Relaxed structures: amorphous Si68Al23B9 oxide

A learned potential made each cell by melting and quenching, and DFT then relaxed it at 0 K.

A cell of the glass, with its volume free (Al9B3O66Si24), relaxed in r2SCAN+rVV10:
102
Lattice="11.175 0 0 0 11.175 0 0 0 11.175" pbc="T T T"
O 8.424 6.087 0.145
Al 2.909 6.744 0.1
O 4.52 0.638 0.296
O 3.222 4.907 0.268
Si 9.528 4.934 0.252
O 8.665 9.048 0.331
O 7.045 10.783 0.302
Al 7.722 7.512 0.719
Si 6.044 0.591 1.022
O 8.862 3.635 1.019
Si 10.188 9.22 0.967
Al 2.764 0.415 1.127
O 6.625 2.118 1.159
O 10.767 5.479 1.176
O 10.373 10.687 1.618
O 2.564 1.957 1.772
Si 7.948 2.699 1.916
Si 3.485 5.153 1.907
O 2.976 6.676 1.868
O 10.208 7.96 1.998
O 5.063 5.015 2.285
O 7.037 7.475 2.276
O 2.694 10.324 2.27
O 5.775 11.118 2.445
O 8.714 1.408 2.474
Si 10.615 6.434 2.493
B 3.242 2.714 2.633
O 4.647 8.638 2.742
O 2.747 4.023 2.804
Si 9.962 0.45 2.872
O 4.504 2.399 3.145
O 7.373 3.63 3.25
Si 5.999 7.978 3.345
O 11.1 1.515 3.371
Al 5.538 3.759 3.351
O 9.435 5.78 3.371
O 0.77 6.567 3.383
Si 3.412 9.461 3.364
Si 5.922 10.691 3.963
O 9.596 10.609 4.058
O 2.422 8.563 4.231
O 6.617 9.252 4.206
Al 8.516 4.685 4.302
O 5.572 6.821 4.377
O 4.294 10.59 4.442
O 2.336 1.539 4.468
Si 1.777 7.083 4.535
O 6.673 0.697 4.718
Si 0.81 1.87 4.677
O 3.034 6.028 4.662
O 5.191 4.323 5.122
Si 4.535 5.945 5.211
O 0.6 3.28 5.427
Al 3.476 0.743 5.49
O 9.293 3.71 5.469
O 7.764 5.867 5.469
Al 9.919 10.858 5.702
O 0.217 0.771 5.828
B 8.518 6.783 5.892
O 0.975 7.225 5.9
Si 7.217 0.934 6.236
O 4.33 2.02 6.321
O 9.294 7.684 6.292
O 2.514 10.788 6.41
O 8.746 0.616 6.473
O 6.855 2.505 6.471
Si 5.393 3.202 6.482
Si 10.553 3.69 6.453
O 11.048 9.729 6.575
O 4.556 6.405 6.729
Al 10.971 7.909 6.914
Si 1.021 10.921 6.894
O 6.407 10.974 7.077
O 10.911 5.019 7.404
O 5.412 4.209 7.728
O 10.476 2.759 7.82
Si 4.778 5.662 8.153
O 0.871 0.241 8.409
O 10.961 7.785 8.602
Si 6.363 10.589 8.641
Si 11.016 4.017 8.788
O 5.32 9.351 8.819
O 3.429 5.398 8.925
O 3.419 0.218 9.043
O 5.771 6.668 8.968
O 1.917 9.223 9.24
O 5.887 0.842 9.316
O 7.747 10.084 9.347
O 1.267 3.74 9.421
Si 1.961 10.826 9.485
Si 4.402 1.204 9.836
Si 5.381 8.037 9.777
Si 0.768 8.182 9.792
O 3.951 2.703 9.868
Al 2.88 4.067 9.909
O 9.987 4.455 9.959
O 1.403 6.92 10.51
O 4.108 7.814 10.676
B 7.567 9.724 10.711
O 6.653 8.405 10.772
O 0 9.073 10.92
O 1.735 0.146 10.972

A cell of the glass, with its volume free (Al8B4O66Si24), relaxed in r2SCAN+rVV10:
102
Lattice="11.2234 0 0 0 11.2234 0 0 0 11.2234" pbc="T T T"
O 10.118 0.424 0.149
O 3.697 5.822 0.055
Al 1.647 9.506 0.17
Si 8.762 10.771 0.198
O 0.37 8.475 0.543
Si 10.85 7.05 0.629
O 3.163 9.15 0.755
Al 2.243 5.602 0.971
O 5.136 2.702 1.294
O 5.767 7.107 1.27
O 4.165 0.454 1.428
O 2.067 4.076 1.726
O 7.925 5.612 1.818
Al 4.176 9.925 1.838
O 8.397 10.474 1.765
O 10.55 6.415 2.041
O 2.151 6.877 2.144
Si 6.919 6.71 2.337
O 5.808 9.845 2.344
Si 4.606 1.726 2.438
O 10.187 3.628 2.507
Al 9.426 5.187 2.6
Si 7.345 9.682 2.674
O 7.685 8.117 2.803
O 3.213 2.076 3.16
Si 2.25 3.394 3.158
O 3.41 8.951 3.435
O 5.761 1.348 3.528
Si 2.207 7.682 3.484
B 10.719 3.079 3.599
O 6.069 6.22 3.63
O 0.849 2.951 3.839
O 0.835 8.385 3.962
O 3.092 4.367 4.144
O 7.45 10.557 4.205
O 9.092 5.284 4.314
O 9.883 2.598 4.627
Si 6.078 0.27 4.657
O 2.813 6.854 4.734
O 4.776 10.602 4.901
O 9.618 7.735 4.953
Si 4.109 9.137 4.959
O 10.397 10.156 5.022
Si 10.943 8.64 5.107
Si 5.924 6.601 5.174
Si 3.268 5.401 5.334
O 5.304 8.12 5.3
Si 8.96 6.347 5.458
Al 8.799 10.47 5.529
O 4.834 5.577 5.8
O 7.384 6.586 5.886
O 2.874 9.186 5.994
O 6.451 0.936 6.08
Si 9.966 2.196 6.159
O 8.779 0.97 6.293
O 0.137 1.472 6.473
O 2.366 4.99 6.59
O 0.315 8.254 6.581
O 8.052 9.556 6.722
O 9.755 5.91 6.832
B 7.487 1.069 6.951
O 9.539 3.316 7.258
O 2.193 0.01 7.365
Si 2.71 9.731 7.514
Si 1.024 1.056 7.746
Si 9.457 4.793 7.969
Al 2.35 5.669 8.137
O 6.099 7.473 8.079
Al 7.327 8.933 8.092
O 4.17 9.401 8.14
Si 0.37 8.097 8.178
O 7.401 1.236 8.261
O 1.811 2.349 8.287
O 3.611 6.777 8.307
O 7.916 5.12 8.452
O 0.855 6.567 8.63
O 1.684 8.999 8.57
Si 4.593 7.947 8.712
O 11.212 0.502 8.878
Si 7.125 6.397 9.03
O 10.34 8.537 9.008
O 6.542 10.107 9.015
O 8.142 7.696 9.13
O 10.46 4.898 9.242
O 1.67 4.586 9.428
Si 6.65 0.398 9.497
B 0.447 5.477 9.666
Si 1.836 2.955 9.785
O 5.259 1.056 9.874
B 9.321 8.211 9.999
O 6.185 5.872 10.208
O 4.825 8.023 10.289
Si 0.175 0.794 10.491
O 3.183 2.711 10.534
O 0.547 2.384 10.592
O 8.858 9.402 10.622
O 7.609 0.489 10.801
O 9.59 7.125 10.86
O 1.424 11.126 10.959
O 0.686 5.934 11.061
Si 5.046 6.645 11.14
Al 4.456 1.783 11.182
